Relaxed crystal structures

CaPt3P (P4/nmm), relaxed in r2SCAN+rVV10:
{"group": "P4/nmm", "origin": 2, "cell": {"a": 5.664, "c": 5.421}, "sites": [["Ca", "2a", 0.75, 0.25, 0], ["Pt", "2c", 0.25, 0.25, 0.1386], ["Pt", "4e", 0, 0, 0.5], ["P", "2c", 0.25, 0.25, 0.7337]]}

CaPd2P2 (I4/mmm), relaxed in r2SCAN+rVV10:
{"group": "I4/mmm", "cell": {"a": 4.125, "c": 9.687}, "sites": [["Ca", "2a", 0, 0, 0], ["Pd", "4d", 0, 0.5, 0.25], ["P", "4e", 0, 0, 0.3885]]}

CaPtP (P63/mmc), relaxed in r2SCAN+rVV10:
{"group": "P6_3/mmc", "cell": {"a": 4.028, "c": 8.411}, "sites": [["Ca", "2a", 0, 0, 0], ["Pt", "2c", "1/3", "2/3", 0.25], ["P", "2d", "1/3", "2/3", 0.75]]}

Ca2C6P (P-3m1), relaxed in r2SCAN+rVV10:
{"group": "P-3m1", "cell": {"a": 4.297, "c": 7.667}, "sites": [["Ca", "2d", "1/3", "2/3", 0.3199], ["P", "1b", 0, 0, 0.5], ["C", "6g", 0.3334, 0, 0]]}

CaMgC3P (R-3m), relaxed in r2SCAN+rVV10:
{"group": "R-3m", "cell": {"a": 4.309, "c": 33.292}, "sites": [["Ca", "6c", 0, 0, 0.4], ["Mg", "6c", 0, 0, 0.1945], ["P", "6c", 0, 0, 0.1158], ["C", "18f", 0.333, 0, 0]]}

CaMgC6P (P3m1), relaxed in r2SCAN:
{"group": "P3m1", "cell": {"a": 4.277, "c": 7.37}, "sites": [["Ca", "1b", "1/3", "2/3", 0.336], ["P", "1a", 0, 0, 0.5399], ["Mg", "1c", "2/3", "1/3", 0.6658], ["C", "6e", 0.3332, -0.0002, 0.0114]]}

Li2CaC6P (P3m1), relaxed in r2SCAN+rVV10:
{"group": "P3m1", "cell": {"a": 4.282, "c": 7.618}, "sites": [["Ca", "1b", "1/3", "2/3", 0.332], ["P", "1a", 0, 0, 0.5409], ["Li", "1c", "2/3", "1/3", 0.5897], ["Li", "1b", "1/3", "2/3", 0.7434], ["C", "6e", 0.3333, 0, 0.0209]]}

Li2CaC6P (P3m1), relaxed in PBE:
{"group": "P3m1", "cell": {"a": 4.3, "c": 7.754}, "sites": [["Ca", "1b", "1/3", "2/3", 0.332], ["P", "1a", 0, 0, 0.5396], ["Li", "1c", "2/3", "1/3", 0.5842], ["Li", "1b", "1/3", "2/3", 0.7405], ["C", "6e", 0.3333, 0, 0.0222]]}

Li2CaC6P (R3m), relaxed in r2SCAN+rVV10:
{"group": "R3m", "cell": {"a": 4.283, "c": 22.885}, "sites": [["Ca", "3a", 0, 0, 0.1042], ["P", "3a", 0, 0, 0.8401], ["Li", "3a", 0, 0, 0.5234], ["Li", "3a", 0, 0, 0.2413], ["C", "18c", 0.3333, 0.0001, 0.0003]]}

CaCuZnP2 (P3m1), relaxed in r2SCAN+rVV10:
{"group": "P3m1", "cell": {"a": 3.904, "c": 6.785}, "sites": [["Ca", "1a", 0, 0, 0], ["P", "1b", "1/3", "2/3", 0.2673], ["Zn", "1b", "1/3", "2/3", 0.6207], ["P", "1c", "2/3", "1/3", 0.73], ["Cu", "1c", "2/3", "1/3", 0.3665]]}

CaCuZnP2 (P2/m), relaxed in r2SCAN+rVV10:
{"group": "P2/m", "cell": {"a": 6.762, "b": 3.903, "c": 6.782, "beta": 90.34}, "sites": [["Ca", "1a", 0, 0, 0], ["Ca", "1f", 0, 0.5, 0.5], ["Cu", "2m", 0.3756, 0, 0.6687], ["Zn", "2n", 0.3728, 0.5, 0.1693], ["P", "2m", 0.2705, 0, 0.3412], ["P", "2n", 0.2683, 0.5, 0.8289]]}
